Relaxed structures from a DFT study of interstitial F at the C core of the basal 90° Shockley partial in SiC (P63mc)

They can include metastable forms and reference structures, such as a clean host or a free molecule. Learned potentials proposed many of the starting structures, and made any amorphous part.

The defect in the perfect supercell (C448FSi448), relaxed in r2SCAN:
897
Lattice="18.6574 -20.1532 -1.5388 18.6574 20.1532 1.5388 0 0 12.3107" pbc="T T T"
Si 17.768 -17.632 -0.001
C 17.768 -15.735 -0.001
Si 15.991 -15.113 -0.002
Si 21.324 -15.113 -0.001
C 15.991 -13.224 -0.001
C 21.323 -13.224 -0.001
Si 14.214 -12.595 -0.002
Si 19.546 -12.595 -0.002
Si 24.876 -12.596 -0.001
C 14.214 -10.7 -0.001
C 19.546 -10.7 -0.001
C 24.876 -10.701 -0.001
Si 10.661 -10.078 -0.001
Si 15.992 -10.077 -0.001
Si 21.323 -10.077 -0.001
Si 26.653 -10.078 -0.001
C 10.661 -8.19 -0.001
C 15.992 -8.188 -0.001
C 21.322 -8.189 -0.001
C 26.652 -8.19 -0.002
Si 7.107 -7.56 -0.001
Si 12.438 -7.558 -0.001
Si 17.769 -7.558 -0.001
Si 23.099 -7.558 -0.001
Si 28.43 -7.559 -0.002
C 7.11 -5.666 -0.001
C 12.439 -5.664 -0.001
C 17.768 -5.664 -0.001
C 23.098 -5.664 -0.002
C 28.428 -5.665 -0.002
Si 5.331 -5.04 -0.001
Si 10.661 -5.04 -0.001
Si 15.992 -5.04 -0.001
Si 21.322 -5.04 -0.002
Si 26.652 -5.041 -0.003
Si 31.983 -5.042 -0.007
C 5.337 -3.152 -0.002
C 10.663 -3.152 -0.001
C 15.992 -3.152 -0.001
C 21.321 -3.152 -0.002
C 26.65 -3.152 -0.003
C 31.965 -3.154 -0.012
Si 3.553 -2.521 0.003
Si 8.886 -2.521 -0.001
Si 14.216 -2.521 -0.001
Si 19.545 -2.521 -0.002
Si 24.874 -2.521 -0.002
Si 30.199 -2.521 -0.008
C 3.568 -0.622 -0.004
C 8.887 -0.626 -0.001
C 14.216 -0.627 -0.001
C 19.545 -0.627 -0.001
C 24.874 -0.627 -0.002
C 30.201 -0.626 -0.004
Si 10.663 -0.002 0
Si 15.992 -0.003 -0.001
Si 21.322 -0.003 -0.001
C 18.659 -18.253 1.541
Si 20.438 -17.629 1.538
C 15.101 -15.733 1.538
C 20.436 -15.734 1.538
Si 18.657 -15.113 1.537
C 13.325 -13.225 1.537
C 18.657 -13.224 1.538
C 23.989 -13.225 1.539
Si 16.88 -12.594 1.537
Si 22.211 -12.595 1.538
C 11.549 -10.701 1.538
C 16.88 -10.699 1.538
C 22.211 -10.7 1.538
Si 13.326 -10.077 1.538
Si 18.657 -10.077 1.538
Si 23.988 -10.078 1.538
C 7.996 -8.191 1.538
C 13.326 -8.189 1.538
C 18.657 -8.188 1.538
C 23.987 -8.189 1.537
C 29.317 -8.192 1.537
Si 9.773 -7.559 1.538
Si 15.103 -7.558 1.538
Si 20.434 -7.558 1.538
Si 25.765 -7.559 1.537
C 9.774 -5.664 1.538
C 15.103 -5.664 1.538
C 20.433 -5.664 1.537
C 25.763 -5.665 1.537
C 31.094 -5.667 1.536
Si 7.996 -5.04 1.538
Si 13.326 -5.04 1.538
Si 18.657 -5.04 1.537
Si 23.987 -5.041 1.537
Si 29.319 -5.04 1.536
C 7.999 -3.152 1.538
C 13.328 -3.152 1.538
C 18.657 -3.152 1.537
C 23.986 -3.152 1.537
C 29.313 -3.152 1.536
Si 6.22 -2.521 1.538
Si 11.551 -2.521 1.538
Si 16.88 -2.521 1.538
Si 22.21 -2.521 1.537
Si 27.539 -2.521 1.536
Si 32.847 -2.538 1.535
C 0.962 -0.58 1.537
C 6.224 -0.625 1.539
C 11.551 -0.626 1.538
C 16.88 -0.627 1.538
C 22.21 -0.627 1.537
C 27.538 -0.626 1.537
C 32.861 -0.632 1.536
Si 2.699 0.025 1.54
Si 7.998 -0.002 1.539
Si 13.327 -0.003 1.538
Si 18.657 -0.003 1.538
Si 23.987 -0.003 1.537
Si 29.317 -0.002 1.537
Si 34.642 0.008 1.538
C 2.683 1.911 1.538
C 7.998 1.887 1.538
C 13.327 1.885 1.538
C 18.657 1.885 1.537
C 23.987 1.886 1.537
C 29.317 1.887 1.537
C 34.643 1.9 1.537
Si 4.452 2.53 1.538
Si 9.774 2.518 1.538
Si 15.104 2.516 1.538
Si 20.434 2.516 1.537
Si 25.764 2.517 1.537
Si 31.096 2.518 1.537
C 4.449 4.422 1.538
C 9.774 4.412 1.538
C 15.103 4.41 1.538
C 20.434 4.41 1.537
C 25.764 4.411 1.537
C 31.094 4.414 1.537
Si 7.997 5.037 1.538
Si 13.326 5.034 1.538
Si 18.657 5.034 1.537
Si 23.988 5.035 1.537
Si 29.318 5.037 1.537
C 7.996 6.925 1.538
C 13.326 6.922 1.538
C 18.657 6.92 1.537
C 23.988 6.922 1.537
C 29.318 6.926 1.537
Si 11.549 7.554 1.537
Si 16.88 7.552 1.537
Si 22.211 7.553 1.537
Si 27.541 7.556 1.537
C 11.548 9.447 1.538
C 16.88 9.444 1.537
C 22.212 9.445 1.537
C 27.541 9.45 1.538
Si 13.325 10.071 1.538
Si 18.657 10.071 1.538
Si 23.988 10.072 1.538
C 13.323 11.956 1.536
C 18.658 11.956 1.536
C 23.989 11.96 1.537
Si 15.102 12.586 1.533
Si 20.439 12.585 1.539
C 15.096 14.47 1.528
C 20.446 14.47 1.537
Si 18.666 15.092 1.52
C 18.703 16.935 1.464
Si 16.89 17.634 1.556
Si 17.766 -17.628 3.079
C 17.767 -15.733 3.078
Si 15.99 -15.112 3.077
Si 21.322 -15.114 3.077
C 15.991 -13.223 3.077
C 21.323 -13.225 3.077
Si 14.214 -12.594 3.076
Si 19.546 -12.595 3.076
Si 24.877 -12.596 3.077
C 14.214 -10.7 3.076
C 19.546 -10.7 3.076
C 24.876 -10.701 3.077
Si 10.66 -10.078 3.077
Si 15.992 -10.076 3.076
Si 21.323 -10.077 3.077
Si 26.653 -10.078 3.077
C 10.661 -8.19 3.076
C 15.992 -8.188 3.076
C 21.322 -8.189 3.076
C 26.652 -8.19 3.076
Si 7.107 -7.56 3.077
Si 12.438 -7.558 3.077
Si 17.768 -7.558 3.076
Si 23.099 -7.558 3.076
Si 28.43 -7.559 3.076
C 7.11 -5.666 3.077
C 12.439 -5.664 3.077
C 17.768 -5.663 3.076
C 23.098 -5.664 3.076
C 28.428 -5.665 3.075
Si 5.331 -5.04 3.076
Si 10.661 -5.04 3.076
Si 15.992 -5.04 3.076
Si 21.322 -5.04 3.076
Si 26.652 -5.041 3.075
Si 31.983 -5.042 3.078
C 5.337 -3.152 3.078
C 10.663 -3.152 3.077
C 15.992 -3.152 3.076
C 21.321 -3.152 3.076
C 26.65 -3.152 3.076
C 31.966 -3.154 3.085
Si 3.553 -2.521 3.072
Si 8.886 -2.521 3.077
Si 14.216 -2.521 3.076
Si 19.545 -2.521 3.076
Si 24.874 -2.521 3.075
Si 30.199 -2.521 3.079
C 3.569 -0.622 3.081
C 8.887 -0.626 3.078
C 14.216 -0.627 3.077
C 19.545 -0.627 3.076
C 24.874 -0.627 3.076
C 30.201 -0.626 3.077
C 35.499 -0.579 3.137
Si 0.004 0.008 3.084
Si 5.338 -0.001 3.081
Si 10.663 -0.002 3.077
Si 15.992 -0.003 3.077
Si 21.322 -0.003 3.076
Si 26.652 -0.002 3.076
Si 31.983 -0.004 3.077
C 5.336 1.89 3.078
C 10.662 1.886 3.077
C 15.992 1.885 3.076
C 21.322 1.885 3.076
C 26.652 1.886 3.075
C 31.981 1.889 3.076
Si 7.11 2.519 3.078
Si 12.439 2.517 3.077
Si 17.769 2.516 3.076
Si 23.099 2.517 3.076
Si 28.429 2.518 3.076
Si 33.759 2.525 3.079
C 7.11 4.414 3.077
C 12.438 4.411 3.077
C 17.768 4.409 3.076
C 23.099 4.41 3.076
C 28.429 4.413 3.076
Si 5.332 5.04 3.077
Si 10.661 5.035 3.076
Si 15.992 5.034 3.076
Si 21.322 5.034 3.076
Si 26.653 5.036 3.076
Si 31.982 5.039 3.076
C 10.661 6.923 3.077
C 15.991 6.921 3.076
C 21.323 6.921 3.076
C 26.653 6.924 3.076
Si 8.884 7.556 3.076
Si 14.214 7.553 3.076
Si 19.545 7.552 3.076
Si 24.876 7.555 3.076
Si 30.206 7.557 3.076
C 14.214 9.446 3.076
C 19.546 9.444 3.076
C 24.877 9.448 3.076
C 8.883 9.45 3.076
Si 10.661 10.074 3.076
Si 15.992 10.071 3.076
Si 21.324 10.068 3.077
Si 26.653 10.074 3.077
C 15.99 11.956 3.076
C 21.326 11.951 3.076
Si 12.439 12.592 3.076
Si 17.769 12.594 3.077
Si 23.1 12.592 3.077
C 17.768 14.483 3.076
C 23.104 14.484 3.077
Si 15.972 15.093 3.074
Si 21.323 15.114 3.076
C 15.902 16.936 3.077
C 21.331 16.997 3.078
Si 19.521 17.634 3.075
F 17.768 18.265 3.074
C 18.656 -18.264 4.615
Si 20.433 -17.635 4.615
C 15.099 -15.728 4.618
C 20.434 -15.739 4.615
Si 18.656 -15.114 4.615
C 13.324 -13.223 4.615
C 18.657 -13.224 4.616
C 23.988 -13.227 4.616
Si 16.88 -12.593 4.615
Si 22.211 -12.596 4.615
C 11.549 -10.7 4.615
C 16.88 -10.699 4.615
C 22.211 -10.701 4.615
Si 13.326 -10.077 4.615
Si 18.657 -10.077 4.615
Si 23.988 -10.078 4.616
C 7.996 -8.191 4.615
C 13.326 -8.189 4.615
C 18.657 -8.188 4.615
C 23.987 -8.189 4.615
C 29.317 -8.192 4.615
Si 9.773 -7.559 4.616
Si 15.103 -7.558 4.615
Si 20.434 -7.558 4.615
Si 25.764 -7.559 4.615
C 9.774 -5.664 4.616
C 15.104 -5.663 4.615
C 20.433 -5.664 4.615
C 25.763 -5.665 4.614
C 31.091 -5.668 4.616
Si 7.996 -5.04 4.615
Si 13.327 -5.04 4.615
Si 18.657 -5.04 4.615
Si 23.987 -5.041 4.614
Si 29.316 -5.041 4.615
C 8 -3.152 4.616
C 13.328 -3.152 4.615
C 18.657 -3.152 4.615
C 23.986 -3.152 4.614
C 29.31 -3.153 4.617
Si 6.222 -2.521 4.616
Si 11.551 -2.521 4.615
Si 16.88 -2.521 4.615
Si 22.21 -2.521 4.614
Si 27.537 -2.521 4.615
Si 32.875 -2.521 4.614
C 0.894 -0.632 4.622
C 6.226 -0.625 4.619
C 11.551 -0.626 4.616
C 16.88 -0.627 4.615
C 22.21 -0.627 4.615
C 27.537 -0.626 4.615
C 32.86 -0.622 4.622
Si 2.667 -0.005 4.616
Si 7.999 -0.002 4.618
Si 13.327 -0.003 4.616
Si 18.657 -0.003 4.615
Si 23.986 -0.003 4.615
Si 29.316 -0.002 4.615
Si 34.633 0.026 4.642
C 2.667 1.888 4.616
C 7.999 1.887 4.617
C 13.327 1.885 4.616
C 18.657 1.885 4.615
C 23.987 1.886 4.614
C 29.316 1.888 4.615
C 34.639 1.912 4.628
Si 4.443 2.519 4.616
Si 9.774 2.518 4.616
Si 15.104 2.516 4.616
Si 20.434 2.516 4.615
Si 25.764 2.517 4.614
Si 31.094 2.519 4.615
C 4.443 4.415 4.615
C 9.773 4.412 4.616
C 15.103 4.41 4.615
C 20.434 4.41 4.615
C 25.764 4.412 4.614
C 31.094 4.415 4.615
Si 7.996 5.037 4.616
Si 13.326 5.034 4.615
Si 18.657 5.034 4.615
Si 23.987 5.035 4.614
Si 29.317 5.037 4.614
C 7.996 6.925 4.616
C 13.326 6.922 4.615
C 18.657 6.92 4.615
C 23.988 6.922 4.615
C 29.317 6.926 4.615
Si 11.549 7.554 4.615
Si 16.88 7.552 4.615
Si 22.211 7.553 4.615
Si 27.541 7.556 4.615
C 11.548 9.447 4.615
C 16.88 9.444 4.615
C 22.212 9.445 4.616
C 27.541 9.45 4.615
Si 13.325 10.071 4.615
Si 18.657 10.071 4.615
Si 23.988 10.072 4.616
C 13.323 11.956 4.615
C 18.658 11.956 4.616
C 23.989 11.96 4.616
Si 15.102 12.585 4.619
Si 20.439 12.585 4.615
C 15.096 14.47 4.623
C 20.446 14.47 4.616
Si 18.666 15.093 4.63
Si 16.89 17.634 4.592
C 18.702 16.936 4.69
Si 17.767 -17.634 6.154
C 17.767 -15.736 6.154
Si 15.99 -15.108 6.153
Si 21.322 -15.116 6.154
C 15.992 -13.221 6.154
C 21.323 -13.226 6.154
Si 14.214 -12.593 6.154
Si 19.546 -12.595 6.154
Si 24.876 -12.597 6.154
C 14.214 -10.699 6.154
C 19.546 -10.7 6.154
C 24.876 -10.702 6.154
Si 10.66 -10.078 6.154
Si 15.992 -10.076 6.154
Si 21.323 -10.077 6.154
Si 26.653 -10.079 6.154
C 10.661 -8.189 6.154
C 15.992 -8.188 6.154
C 21.322 -8.189 6.154
C 26.652 -8.191 6.154
Si 7.108 -7.56 6.155
Si 12.438 -7.558 6.154
Si 17.768 -7.558 6.154
Si 23.099 -7.558 6.154
Si 28.429 -7.56 6.154
C 7.11 -5.665 6.155
C 12.439 -5.664 6.154
C 17.769 -5.663 6.154
C 23.098 -5.664 6.153
C 28.427 -5.666 6.154
Si 5.332 -5.04 6.154
Si 10.662 -5.04 6.154
Si 15.992 -5.04 6.154
Si 21.322 -5.04 6.153
Si 26.651 -5.041 6.153
Si 31.983 -5.041 6.153
C 5.34 -3.152 6.157
C 10.664 -3.152 6.154
C 15.992 -3.152 6.154
C 21.321 -3.152 6.153
C 26.648 -3.152 6.154
C 31.978 -3.153 6.154
Si 3.562 -2.521 6.156
Si 8.887 -2.521 6.154
Si 14.216 -2.521 6.154
Si 19.545 -2.521 6.154
Si 24.873 -2.521 6.153
Si 30.204 -2.521 6.153
C 3.559 -0.626 6.156
C 8.888 -0.626 6.156
C 14.216 -0.627 6.154
C 19.545 -0.627 6.154
C 24.873 -0.627 6.153
C 30.199 -0.625 6.155
C 35.533 -0.622 6.161
Si 5.333 -0.002 6.156
Si 10.663 -0.002 6.155
Si 15.992 -0.003 6.154
Si 21.322 -0.003 6.154
Si 26.65 -0.002 6.153
Si 31.977 0 6.156
C 5.332 1.888 6.155
C 10.663 1.886 6.155
C 15.992 1.885 6.154
C 21.322 1.885 6.154
C 26.651 1.886 6.153
C 31.979 1.891 6.155
Si 7.108 2.518 6.155
Si 12.439 2.517 6.155
Si 17.769 2.516 6.154
Si 23.099 2.517 6.154
Si 28.428 2.519 6.153
Si 33.755 2.532 6.159
C 7.108 4.413 6.154
C 12.438 4.411 6.154
C 17.768 4.409 6.154
C 23.099 4.41 6.154
C 28.428 4.413 6.153
Si 5.33 5.037 6.154
Si 10.661 5.035 6.154
Si 15.992 5.034 6.154
Si 21.322 5.034 6.154
Si 26.652 5.036 6.153
Si 31.98 5.042 6.154
C 10.661 6.923 6.154
C 15.991 6.921 6.154
C 21.323 6.921 6.154
C 26.652 6.924 6.154
Si 8.884 7.556 6.154
Si 14.214 7.553 6.154
Si 19.545 7.553 6.154
Si 24.876 7.555 6.154
Si 30.205 7.558 6.154
C 8.884 9.45 6.154
C 14.214 9.445 6.154
C 19.546 9.445 6.154
C 24.877 9.449 6.154
Si 10.661 10.073 6.154
Si 15.992 10.068 6.155
Si 21.323 10.07 6.155
Si 26.653 10.074 6.154
C 15.99 11.951 6.156
C 21.325 11.956 6.156
Si 12.437 12.592 6.154
Si 17.766 12.585 6.158
Si 23.1 12.592 6.155
C 17.763 14.469 6.162
C 23.104 14.485 6.155
Si 15.99 15.113 6.152
Si 21.325 15.111 6.152
C 15.988 16.997 6.157
C 21.341 17 6.163
Si 19.557 17.615 6.171
C 18.655 -18.264 7.692
Si 20.433 -17.635 7.694
C 15.099 -15.728 7.689
C 20.434 -15.739 7.693
Si 18.656 -15.114 7.692
C 13.324 -13.223 7.693
C 18.657 -13.224 7.692
C 23.988 -13.227 7.693
Si 16.88 -12.593 7.693
Si 22.211 -12.596 7.692
C 11.549 -10.7 7.693
C 16.88 -10.699 7.693
C 22.211 -10.701 7.693
Si 13.326 -10.077 7.693
Si 18.657 -10.077 7.693
Si 23.988 -10.078 7.693
C 7.997 -8.191 7.693
C 13.326 -8.188 7.693
C 18.657 -8.188 7.693
C 23.987 -8.19 7.692
C 29.317 -8.192 7.692
Si 9.773 -7.559 7.693
Si 15.103 -7.558 7.693
Si 20.434 -7.558 7.693
Si 25.764 -7.559 7.693
C 9.775 -5.665 7.693
C 15.104 -5.664 7.693
C 20.433 -5.664 7.692
C 25.762 -5.665 7.692
C 31.092 -5.667 7.692
Si 7.997 -5.04 7.693
Si 13.327 -5.04 7.693
Si 18.657 -5.04 7.692
Si 23.986 -5.041 7.692
Si 29.317 -5.041 7.691
C 8.002 -3.152 7.694
C 13.328 -3.152 7.693
C 18.657 -3.152 7.693
C 23.985 -3.152 7.692
C 29.313 -3.153 7.692
Si 6.225 -2.52 7.693
Si 11.551 -2.521 7.693
Si 16.88 -2.521 7.693
Si 22.209 -2.521 7.692
Si 27.538 -2.521 7.691
Si 32.87 -2.522 7.691
C 0.889 -0.625 7.693
C 6.224 -0.626 7.694
C 11.552 -0.626 7.694
C 16.88 -0.627 7.693
C 22.209 -0.627 7.693
C 27.536 -0.626 7.692
C 32.867 -0.624 7.692
Si 2.666 -0.003 7.694
Si 7.998 -0.002 7.694
Si 13.328 -0.003 7.694
Si 18.657 -0.003 7.693
Si 23.986 -0.003 7.692
Si 29.313 -0.001 7.692
Si 34.648 0 7.693
C 2.665 1.887 7.693
C 7.998 1.887 7.694
C 13.327 1.885 7.693
C 18.657 1.885 7.693
C 23.986 1.886 7.692
C 29.314 1.888 7.692
C 34.644 1.894 7.692
Si 4.442 2.518 7.694
Si 9.774 2.517 7.694
Si 15.104 2.516 7.693
Si 20.434 2.516 7.693
Si 25.763 2.517 7.692
Si 31.09 2.521 7.692
C 4.442 4.413 7.693
C 9.773 4.412 7.693
C 15.103 4.41 7.693
C 20.434 4.409 7.693
C 25.764 4.412 7.692
C 31.091 4.417 7.692
Si 7.996 5.036 7.693
Si 13.326 5.034 7.693
Si 18.657 5.033 7.692
Si 23.987 5.035 7.692
Si 29.316 5.038 7.692
C 7.996 6.925 7.693
C 13.326 6.922 7.693
C 18.657 6.92 7.693
C 23.988 6.923 7.693
C 29.317 6.927 7.693
Si 11.549 7.555 7.693
Si 16.88 7.552 7.693
Si 22.211 7.553 7.693
Si 27.54 7.556 7.692
C 11.549 9.448 7.693
C 16.881 9.444 7.694
C 22.212 9.446 7.694
C 27.541 9.451 7.693
Si 13.327 10.072 7.693
Si 18.658 10.069 7.694
Si 23.988 10.073 7.694
C 13.325 11.959 7.693
C 18.658 11.955 7.695
C 23.989 11.961 7.694
Si 15.103 12.591 7.693
Si 20.434 12.592 7.693
C 15.1 14.483 7.694
C 20.434 14.486 7.693
Si 18.653 15.111 7.692
C 18.656 16.999 7.706
Si 16.875 17.633 7.687
Si 18.657 20.149 7.693
Si 17.766 -17.628 9.23
C 17.767 -15.733 9.23
Si 15.99 -15.112 9.23
Si 21.322 -15.114 9.231
C 15.991 -13.223 9.231
C 21.323 -13.225 9.231
Si 14.214 -12.594 9.231
Si 19.546 -12.595 9.231
Si 24.876 -12.596 9.231
C 14.214 -10.7 9.232
C 19.546 -10.7 9.232
C 24.876 -10.701 9.231
Si 10.66 -10.078 9.232
Si 15.992 -10.077 9.232
Si 21.323 -10.077 9.232
Si 26.653 -10.079 9.232
C 10.661 -8.19 9.232
C 15.992 -8.188 9.232
C 21.322 -8.189 9.232
C 26.652 -8.191 9.231
Si 7.108 -7.56 9.232
Si 12.438 -7.558 9.232
Si 17.769 -7.558 9.232
Si 23.099 -7.558 9.232
Si 28.429 -7.56 9.231
C 7.11 -5.665 9.231
C 12.439 -5.664 9.232
C 17.768 -5.663 9.232
C 23.098 -5.664 9.231
C 28.427 -5.666 9.23
Si 5.332 -5.041 9.231
Si 10.662 -5.04 9.232
Si 15.992 -5.04 9.232
Si 21.322 -5.04 9.231
Si 26.651 -5.041 9.23
Si 31.983 -5.041 9.229
C 5.339 -3.152 9.23
C 10.664 -3.152 9.232
C 15.992 -3.152 9.232
C 21.321 -3.152 9.231
C 26.648 -3.152 9.23
C 31.978 -3.153 9.229
Si 3.561 -2.521 9.229
Si 8.887 -2.521 9.232
Si 14.216 -2.521 9.232
Si 19.545 -2.521 9.231
Si 24.873 -2.521 9.23
Si 30.204 -2.521 9.229
C 3.559 -0.626 9.231
C 8.888 -0.626 9.232
C 14.216 -0.627 9.232
C 19.545 -0.627 9.232
C 24.873 -0.627 9.231
C 30.199 -0.625 9.228
C 35.533 -0.622 9.222
Si 5.333 -0.002 9.233
Si 10.663 -0.002 9.232
Si 15.992 -0.003 9.232
Si 21.322 -0.003 9.232
Si 26.65 -0.002 9.231
Si 31.977 0 9.228
C 5.332 1.887 9.232
C 10.663 1.886 9.232
C 15.992 1.885 9.232
C 21.322 1.885 9.231
C 26.651 1.886 9.231
C 31.979 1.891 9.228
Si 7.108 2.518 9.232
Si 12.439 2.517 9.232
Si 17.769 2.516 9.232
Si 23.099 2.517 9.232
Si 28.428 2.519 9.231
Si 33.755 2.532 9.226
C 7.108 4.413 9.232
C 12.438 4.411 9.232
C 17.768 4.409 9.232
C 23.099 4.41 9.231
C 28.428 4.413 9.231
Si 5.33 5.037 9.232
Si 10.661 5.035 9.232
Si 15.992 5.034 9.232
Si 21.322 5.034 9.231
Si 26.652 5.036 9.231
Si 31.98 5.042 9.23
C 10.661 6.923 9.232
C 15.991 6.92 9.232
C 21.323 6.921 9.232
C 26.652 6.925 9.232
Si 8.884 7.556 9.231
Si 14.215 7.553 9.232
Si 19.546 7.552 9.231
Si 24.876 7.555 9.231
Si 30.205 7.558 9.231
C 14.214 9.447 9.232
C 19.547 9.444 9.232
C 24.877 9.449 9.232
C 8.884 9.45 9.232
Si 10.661 10.074 9.232
Si 15.993 10.071 9.232
Si 21.323 10.072 9.232
Si 26.653 10.074 9.232
C 15.991 11.957 9.231
C 21.323 11.96 9.232
Si 12.438 12.593 9.231
Si 17.769 12.591 9.232
Si 23.1 12.593 9.232
C 17.767 14.483 9.231
C 23.101 14.488 9.232
Si 15.989 15.113 9.23
Si 21.321 15.113 9.231
C 15.989 17.001 9.231
C 21.326 17.001 9.232
Si 19.543 17.632 9.231
Si 34.632 0.026 10.744
C 18.659 -18.253 10.766
Si 20.438 -17.629 10.772
C 15.101 -15.733 10.769
C 20.436 -15.734 10.77
Si 18.657 -15.114 10.77
C 13.325 -13.225 10.77
C 18.657 -13.224 10.771
C 23.989 -13.225 10.77
Si 16.88 -12.594 10.77
Si 22.211 -12.595 10.77
C 11.549 -10.701 10.771
C 16.88 -10.699 10.771
C 22.211 -10.7 10.77
Si 13.326 -10.077 10.771
Si 18.657 -10.077 10.771
Si 23.988 -10.078 10.771
C 7.997 -8.191 10.771
C 13.326 -8.189 10.771
C 18.657 -8.188 10.771
C 23.987 -8.189 10.77
C 29.317 -8.192 10.77
Si 9.773 -7.559 10.771
Si 15.103 -7.558 10.771
Si 20.434 -7.558 10.771
Si 25.764 -7.559 10.77
C 9.774 -5.664 10.771
C 15.104 -5.664 10.771
C 20.433 -5.664 10.77
C 25.763 -5.665 10.77
C 31.09 -5.668 10.767
Si 7.996 -5.04 10.77
Si 13.327 -5.04 10.771
Si 18.657 -5.04 10.77
Si 23.987 -5.041 10.77
Si 29.316 -5.041 10.768
C 8 -3.152 10.771
C 13.328 -3.152 10.771
C 18.657 -3.152 10.771
C 23.986 -3.152 10.77
C 29.31 -3.153 10.766
Si 6.222 -2.521 10.771
Si 11.551 -2.521 10.771
Si 16.88 -2.521 10.771
Si 22.21 -2.521 10.77
Si 27.537 -2.521 10.768
Si 32.874 -2.521 10.767
C 0.893 -0.632 10.764
C 6.226 -0.626 10.769
C 11.551 -0.626 10.771
C 16.88 -0.627 10.771
C 22.21 -0.627 10.77
C 27.537 -0.626 10.769
C 32.859 -0.622 10.761
Si 2.667 -0.004 10.773
Si 8 -0.002 10.771
Si 13.327 -0.003 10.771
Si 18.657 -0.003 10.771
Si 23.986 -0.003 10.77
Si 29.316 -0.002 10.769
C 2.667 1.888 10.771
C 7.998 1.887 10.77
C 13.327 1.885 10.771
C 18.657 1.885 10.771
C 23.987 1.886 10.77
C 29.316 1.888 10.769
C 34.639 1.912 10.756
Si 4.443 2.519 10.772
Si 9.774 2.518 10.771
Si 15.104 2.516 10.771
Si 20.434 2.516 10.771
Si 25.764 2.517 10.77
Si 31.094 2.519 10.77
C 4.443 4.415 10.771
C 9.773 4.412 10.771
C 15.103 4.41 10.771
C 20.434 4.409 10.77
C 25.764 4.412 10.77
C 31.094 4.415 10.77
Si 7.996 5.037 10.77
Si 13.326 5.034 10.77
Si 18.657 5.033 10.77
Si 23.987 5.035 10.77
Si 29.317 5.037 10.77
C 7.996 6.925 10.77
C 13.326 6.922 10.77
C 18.657 6.92 10.77
C 23.988 6.923 10.77
C 29.317 6.926 10.77
Si 11.549 7.555 10.77
Si 16.88 7.552 10.77
Si 22.211 7.553 10.77
Si 27.541 7.556 10.77
C 11.549 9.448 10.77
C 16.881 9.444 10.77
C 22.212 9.446 10.77
C 27.541 9.45 10.771
Si 13.326 10.072 10.771
Si 18.658 10.069 10.77
Si 23.988 10.073 10.771
C 13.325 11.959 10.77
C 18.658 11.955 10.769
C 23.989 11.961 10.77
Si 15.103 12.591 10.77
Si 20.434 12.592 10.771
C 15.1 14.483 10.768
C 20.434 14.486 10.771
Si 18.653 15.111 10.769
C 18.656 16.999 10.758
Si 16.875 17.633 10.773
Si 18.656 20.149 10.772
C 35.499 -0.579 12.246
Si 0.004 0.008 12.304
Si 5.338 -0.001 12.308
Si 26.652 -0.002 12.309
Si 31.983 -0.004 12.308
C 5.336 1.89 12.309
C 10.662 1.886 12.31
C 15.992 1.885 12.31
C 21.322 1.885 12.309
C 26.652 1.886 12.309
C 31.981 1.888 12.307
Si 7.11 2.519 12.309
Si 12.439 2.517 12.31
Si 17.769 2.516 12.309
Si 23.099 2.517 12.309
Si 28.429 2.518 12.309
Si 33.759 2.525 12.306
C 7.11 4.414 12.309
C 12.438 4.411 12.309
C 17.768 4.409 12.309
C 23.099 4.41 12.309
C 28.429 4.413 12.309
Si 5.332 5.04 12.308
Si 10.661 5.035 12.309
Si 15.992 5.034 12.309
Si 21.322 5.034 12.309
Si 26.653 5.036 12.309
Si 31.983 5.039 12.308
C 10.661 6.923 12.309
C 15.991 6.921 12.309
C 21.323 6.921 12.309
C 26.653 6.924 12.309
Si 8.884 7.556 12.309
Si 14.214 7.553 12.309
Si 19.545 7.553 12.309
Si 24.876 7.555 12.309
Si 30.206 7.557 12.309
C 8.883 9.45 12.309
C 14.213 9.445 12.309
C 19.546 9.445 12.309
C 24.877 9.449 12.309
Si 10.661 10.073 12.309
Si 15.992 10.068 12.309
Si 21.323 10.07 12.309
Si 26.653 10.074 12.31
C 15.99 11.951 12.306
C 21.325 11.956 12.307
Si 12.437 12.592 12.308
Si 17.766 12.585 12.306
Si 23.1 12.592 12.31
C 17.763 14.469 12.3
C 23.104 14.485 12.308
Si 15.99 15.113 12.308
Si 21.325 15.111 12.31
C 15.988 16.997 12.305
C 21.341 16.999 12.302
Si 19.556 17.615 12.29
